Relaxed structures: Fm-3m Li2S(111) on P21/c LaVO4(010)

7 cells of Li2S(111) on 2 of LaVO4(010), with [1-21] along [100]; the film is strained by −2.2% and −4.2% in the plane and +1.4% along its normal. The learned potential PET-MAD placed the film on the substrate, for up to three pairs of terminations. DFT then relaxed up to 6 Å on each side of the interface, with the rest of the substrate held and the rest of the film rigid, and the same atoms of each slab alone.

The interface (20 La, 84 Li, 80 O, 42 S and 20 V atoms), relaxed in r2SCAN+rVV10:
246
Lattice="6.707 0 0 3.0819 13.5573 0 0 0 51.2" pbc="T T F"
O 4.454 5.15 6.843
O 9.348 11.929 6.843
O 6.929 6.565 7.407
O 5.116 13.344 7.407
V 5.796 5.399 7.865
V 3.983 12.177 7.865
La 2.387 5.332 7.979
La 7.282 12.11 7.979
O 2.453 2.802 8.071
O 6.85 4.057 8.134
O 7.347 9.58 8.071
O 5.037 10.835 8.134
O 4.662 0.905 8.476
O 2.85 7.684 8.476
V 3.544 2.06 9.129
V 8.439 8.839 9.129
La 6.923 1.865 9.229
La 5.111 8.644 9.229
O 5.062 6.028 9.303
O 3.25 12.807 9.303
O 4.634 3.218 9.699
O 2.821 9.997 9.699
O 2.47 1.496 10.358
O 2.429 5.22 10.37
O 7.365 8.274 10.358
O 7.324 11.998 10.37
O 6.993 3.504 11.091
O 5.18 10.282 11.091
O 6.534 0.804 11.496
La 4.691 4.907 11.479
O 4.721 7.582 11.496
La 2.878 11.685 11.479
V 1.301 4.756 11.586
V 6.195 11.535 11.586
O 6.896 5.952 12.027
O 5.083 12.73 12.027
O 4.477 2.595 12.389
O 2.665 9.374 12.389
V 5.573 1.352 12.796
V 3.76 8.131 12.796
La 2.255 1.513 12.858
O 2.265 4.159 12.866
La 7.15 8.291 12.858
O 7.159 10.938 12.866
O 4.495 0.11 13.223
O 2.682 6.889 13.223
O 6.733 1.734 14.013
O 4.868 5.045 13.976
O 4.921 8.512 14.013
O 3.056 11.824 13.976
O 7.107 6.669 14.766
O 5.294 13.447 14.766
O 2.63 2.619 15.123
La 2.639 5.266 15.131
O 7.524 9.398 15.123
La 7.534 12.044 15.131
V 6.029 5.427 15.193
V 4.216 12.205 15.193
O 7.124 4.183 15.6
O 5.312 10.962 15.6
O 4.677 0.794 16.018
O 2.865 7.573 16.018
V 3.582 2.037 16.425
V 8.476 8.816 16.425
La 6.899 1.877 16.487
O 5.077 6.009 16.495
La 5.086 8.655 16.487
O 3.265 12.787 16.495
O 4.659 3.279 16.852
O 2.847 10.058 16.852
O 2.421 1.656 17.642
O 2.474 5.123 17.605
O 7.315 8.434 17.642
O 7.368 11.902 17.605
O 6.942 3.499 18.395
O 5.13 10.278 18.395
O 6.524 0.77 18.752
V 1.313 4.741 18.822
La 4.703 4.902 18.76
O 4.712 7.549 18.752
V 6.207 11.52 18.822
La 2.89 11.681 18.76
O 6.927 5.983 19.206
O 5.106 12.759 19.188
O 4.402 2.567 19.575
O 2.666 9.332 19.603
V 5.507 1.357 20.016
La 2.148 1.501 20.077
O 2.266 4.217 20.132
V 3.792 8.144 20.058
La 7.184 8.271 20.125
O 7.167 10.955 20.117
O 4.492 0.079 20.463
O 2.786 6.868 20.532
O 4.963 8.593 21.247
O 6.567 1.799 21.283
O 3.144 11.65 21.262
O 4.947 4.899 21.367
O 5.2 13.398 21.9
O 7.176 6.577 21.996
O 2.522 2.639 22.191
O 7.697 9.473 22.245
La 7.555 12.035 22.317
La 2.721 5.217 22.402
V 4.168 12.222 22.52
V 6.056 5.446 22.59
O 5.379 11.118 23.168
O 7.092 4.245 23.287
O 2.884 7.522 23.306
O 4.282 0.699 23.377
O 3.014 12.937 23.549
V 3.111 1.945 23.622
V 8.564 8.855 23.604
O 5.049 6.186 23.718
La 5.125 8.745 23.717
La 6.332 1.924 23.787
O 2.962 10.033 24.136
O 4.072 3.218 24.23
O 1.78 1.508 24.584
O 7.292 8.502 24.657
Li 3.709 10.994 25.915
Li 4.106 3.319 26.19
Li 4.029 6.828 26.343
Li 7.314 12.828 26.326
Li 1.182 1.205 26.386
Li 7.491 5.1 26.407
Li 7.421 8.915 26.441
S 5.455 1.272 26.745
S 5.05 8.944 26.805
S 5.122 12.79 27.12
S 1.976 3.213 27.235
S 5.275 5.074 27.194
S 1.876 6.996 27.218
S 8.41 10.932 27.16
Li 3.195 1.259 27.945
Li 2.934 9.013 27.93
Li 6.155 10.869 27.897
Li 9.602 12.846 27.906
Li 6.426 3.15 27.952
Li 6.312 7.03 27.957
Li 3.042 5.103 28.091
Li 5.371 1.215 29.618
Li 1.952 3.16 29.622
Li 5.273 5.082 29.613
Li 1.871 7.028 29.614
Li 5.157 8.957 29.604
Li 8.467 10.919 29.569
Li 5.117 12.83 29.552
S 3.13 1.22 30.418
S 6.418 3.15 30.447
S 6.329 7.051 30.435
S 2.947 8.986 30.433
S 6.244 10.893 30.429
S 9.578 12.859 30.42
S 3.031 5.101 30.502
Li 0.868 1.237 31.294
Li 4.182 3.173 31.294
Li 7.497 5.11 31.294
Li 4.105 7.047 31.294
Li 7.42 8.984 31.294
Li 4.027 10.92 31.294
Li 7.342 12.857 31.294
Li 3.103 1.221 32.915
Li 6.417 3.157 32.915
Li 3.025 5.094 32.915
Li 6.34 7.031 32.915
Li 2.947 8.968 32.915
Li 6.262 10.904 32.915
Li 9.577 12.841 32.915
S 0.867 1.229 33.761
S 4.181 3.166 33.761
S 7.496 5.102 33.761
S 4.104 7.039 33.761
S 7.419 8.976 33.761
S 4.026 10.913 33.761
S 7.341 12.849 33.761
Li 5.339 1.237 34.608
Li 1.947 3.173 34.608
Li 5.261 5.11 34.608
Li 1.869 7.047 34.608
Li 5.184 8.984 34.608
Li 8.498 10.92 34.608
Li 5.106 12.857 34.608
Li 0.867 1.221 36.228
Li 4.182 3.157 36.228
Li 7.496 5.094 36.228
Li 4.104 7.031 36.228
Li 7.419 8.968 36.228
Li 4.026 10.904 36.228
Li 7.341 12.841 36.228
S 5.338 1.229 37.074
S 1.946 3.166 37.074
S 5.26 5.102 37.074
S 1.868 7.039 37.074
S 5.183 8.976 37.074
S 8.498 10.913 37.074
S 5.105 12.849 37.074
Li 3.103 1.237 37.921
Li 6.418 3.173 37.921
Li 3.026 5.11 37.921
Li 6.34 7.047 37.921
Li 2.948 8.984 37.921
Li 6.263 10.92 37.921
Li 9.578 12.857 37.921
Li 5.338 1.221 39.542
Li 1.946 3.157 39.542
Li 5.261 5.094 39.542
Li 1.868 7.031 39.542
Li 5.183 8.968 39.542
Li 8.498 10.904 39.542
Li 5.106 12.841 39.542
S 3.104 1.231 40.371
S 6.419 3.168 40.371
S 3.027 5.104 40.371
S 6.341 7.041 40.371
S 2.949 8.978 40.371
S 6.264 10.915 40.371
S 9.578 12.851 40.371
Li 0.87 1.241 41.225
Li 4.185 3.178 41.225
Li 7.5 5.114 41.225
Li 4.107 7.051 41.225
Li 7.422 8.988 41.225
Li 4.03 10.925 41.225
Li 7.344 12.861 41.225
Li 3.099 1.221 42.825
Li 6.414 3.158 42.825
Li 3.022 5.094 42.825
Li 6.336 7.031 42.825
Li 2.944 8.968 42.825
Li 6.259 10.905 42.825
Li 9.573 12.841 42.825
S 0.867 1.229 43.706
S 4.182 3.166 43.706
S 7.497 5.102 43.706
S 4.104 7.039 43.706
S 7.419 8.976 43.706
S 4.027 10.913 43.706
S 7.341 12.849 43.706
Li 5.34 1.236 44.428
Li 1.948 3.173 44.428
Li 5.263 5.11 44.428
Li 1.87 7.047 44.428
Li 5.185 8.983 44.428
Li 8.5 10.92 44.428
Li 5.107 12.857 44.428

The strained slab of Fm-3m Li2S(111) alone (84 Li and 42 S atoms), relaxed in r2SCAN+rVV10:
126
Lattice="6.707 0 0 3.0819 13.5573 0 0 0 32" pbc="T T F"
Li 0.867 1.233 6.999
Li 4.183 3.17 6.995
Li 7.5 5.106 6.997
Li 4.106 7.045 6.994
Li 7.421 8.98 6.999
Li 4.027 10.918 6.994
Li 7.345 12.853 6.997
S 5.34 1.24 7.717
S 1.949 3.176 7.713
S 5.264 5.113 7.712
S 1.872 7.05 7.714
S 5.186 8.987 7.715
S 8.502 10.924 7.715
S 5.108 12.861 7.712
Li 3.104 1.244 8.588
Li 6.419 3.182 8.59
Li 3.029 5.117 8.592
Li 6.342 7.054 8.587
Li 2.951 8.992 8.591
Li 6.264 10.93 8.59
Li 9.579 12.864 8.592
Li 5.341 1.231 10.19
Li 1.948 3.167 10.187
Li 5.264 5.104 10.188
Li 1.87 7.041 10.188
Li 5.186 8.977 10.19
Li 8.5 10.914 10.189
Li 5.108 12.851 10.19
S 3.105 1.24 11.044
S 6.42 3.177 11.043
S 3.028 5.113 11.042
S 6.343 7.05 11.043
S 2.95 8.987 11.044
S 6.266 10.924 11.044
S 9.58 12.86 11.044
Li 0.869 1.25 11.872
Li 4.184 3.187 11.872
Li 7.499 5.123 11.872
Li 4.106 7.06 11.872
Li 7.421 8.997 11.872
Li 4.029 10.934 11.872
Li 7.344 12.871 11.872
Li 3.104 1.234 13.493
Li 6.419 3.171 13.493
Li 3.027 5.107 13.493
Li 6.341 7.044 13.493
Li 2.949 8.981 13.493
Li 6.264 10.918 13.493
Li 9.578 12.854 13.493
S 0.868 1.242 14.339
S 4.183 3.179 14.339
S 7.498 5.116 14.339
S 4.105 7.053 14.339
S 7.42 8.989 14.339
S 4.028 10.926 14.339
S 7.343 12.863 14.339
Li 5.341 1.25 15.186
Li 1.948 3.187 15.186
Li 5.263 5.123 15.186
Li 1.871 7.06 15.186
Li 5.185 8.997 15.186
Li 8.5 10.934 15.186
Li 5.108 12.871 15.186
Li 0.869 1.234 16.806
Li 4.183 3.171 16.806
Li 7.498 5.107 16.806
Li 4.106 7.044 16.806
Li 7.42 8.981 16.806
Li 4.028 10.918 16.806
Li 7.343 12.854 16.806
S 5.34 1.242 17.652
S 1.947 3.179 17.652
S 5.262 5.116 17.652
S 1.87 7.053 17.652
S 5.184 8.989 17.652
S 8.499 10.926 17.652
S 5.107 12.863 17.652
Li 3.105 1.25 18.499
Li 6.42 3.187 18.499
Li 3.027 5.123 18.499
Li 6.342 7.06 18.499
Li 2.95 8.997 18.499
Li 6.264 10.934 18.499
Li 9.579 12.871 18.499
Li 5.34 1.234 20.12
Li 1.948 3.171 20.12
Li 5.262 5.107 20.12
Li 1.87 7.044 20.12
Li 5.185 8.981 20.12
Li 8.499 10.918 20.12
Li 5.107 12.854 20.12
S 3.106 1.244 20.949
S 6.421 3.181 20.949
S 3.028 5.118 20.949
S 6.343 7.054 20.949
S 2.951 8.991 20.949
S 6.265 10.928 20.949
S 9.58 12.865 20.949
Li 0.872 1.254 21.803
Li 4.187 3.191 21.803
Li 7.501 5.128 21.803
Li 4.109 7.064 21.803
Li 7.424 9.001 21.803
Li 4.031 10.938 21.803
Li 7.346 12.875 21.803
Li 3.101 1.234 23.403
Li 6.415 3.171 23.403
Li 3.023 5.107 23.403
Li 6.338 7.044 23.403
Li 2.946 8.981 23.403
Li 6.26 10.918 23.403
Li 9.575 12.855 23.403
S 0.869 1.242 24.284
S 4.183 3.179 24.284
S 7.498 5.115 24.284
S 4.106 7.052 24.284
S 7.421 8.989 24.284
S 4.028 10.926 24.284
S 7.343 12.863 24.284
Li 5.342 1.25 25.006
Li 1.95 3.187 25.006
Li 5.264 5.123 25.006
Li 1.872 7.06 25.006
Li 5.187 8.997 25.006
Li 8.501 10.934 25.006
Li 5.109 12.87 25.006
